Relaxed crystal structures

WC (Fm-3m), relaxed in r2SCAN+rVV10:
{"group": "Fm-3m", "cell": {"a": 4.357}, "sites": [["W", "4a", 0, 0, 0], ["C", "4b", 0.5, 0.5, 0.5]]}

PaC (P63/mmc), relaxed in r2SCAN+rVV10:
{"group": "P6_3/mmc", "cell": {"a": 4.095, "c": 5.201}, "sites": [["Pa", "2c", "1/3", "2/3", 0.25], ["C", "2d", "1/3", "2/3", 0.75]]}

PaC (Cmcm), relaxed in r2SCAN+rVV10:
{"group": "Cmcm", "cell": {"a": 3.417, "b": 10.109, "c": 3.658}, "sites": [["Pa", "4c", 0, 0.1273, 0.25], ["C", "4c", 0, 0.3586, 0.25]]}

PaC (P4/mmm), relaxed in r2SCAN+rVV10:
{"group": "P4/mmm", "cell": {"a": 3.497, "c": 9.331}, "sites": [["Pa", "1a", 0, 0, 0], ["C", "1c", 0.5, 0.5, 0], ["Pa", "2h", 0.5, 0.5, 0.2747], ["C", "2g", 0, 0, 0.2629]]}

PaC (Pmmm), relaxed in r2SCAN+rVV10:
{"group": "Pmmm", "cell": {"a": 4.949, "b": 5.029, "c": 10.111}, "sites": [["Pa", "1a", 0, 0, 0], ["C", "1b", 0.5, 0, 0], ["C", "2q", 0, 0, 0.245], ["Pa", "2s", 0.5, 0, 0.2388], ["Pa", "2r", 0, 0.5, 0.2415], ["C", "2t", 0.5, 0.5, 0.2693], ["Pa", "1c", 0, 0, 0.5], ["C", "1d", 0.5, 0, 0.5], ["C", "1g", 0, 0.5, 0.5], ["Pa", "1h", 0.5, 0.5, 0.5]]}

PaC (Pmm2), relaxed in r2SCAN+rVV10:
{"group": "Pmm2", "cell": {"a": 9.731, "b": 3.525, "c": 10.637}, "sites": [["Pa", "1a", 0, 0, -0.0392], ["C", "1b", 0, 0.5, 0.1028], ["C", "2e", 0.2427, 0, 0.0088], ["Pa", "2f", 0.2249, 0.5, 0.1728], ["C", "2e", 0.2559, 0, 0.3478], ["Pa", "2f", 0.2279, 0.5, 0.5052], ["C", "2e", 0.2536, 0, 0.6572], ["Pa", "2f", 0.2493, 0.5, 0.8306], ["Pa", "1c", 0.5, 0, 0.007], ["C", "1d", 0.5, 0.5, 0.1727], ["Pa", "1c", 0.5, 0, 0.3379], ["C", "1d", 0.5, 0.5, 0.5026], ["Pa", "1c", 0.5, 0, 0.6709], ["C", "1d", 0.5, 0.5, 0.8401]]}

WC (P-6m2), relaxed in r2SCAN+rVV10:
{"group": "P-6m2", "cell": {"a": 2.907, "c": 2.833}, "sites": [["W", "1a", 0, 0, 0], ["C", "1d", "1/3", "2/3", 0.5]]}
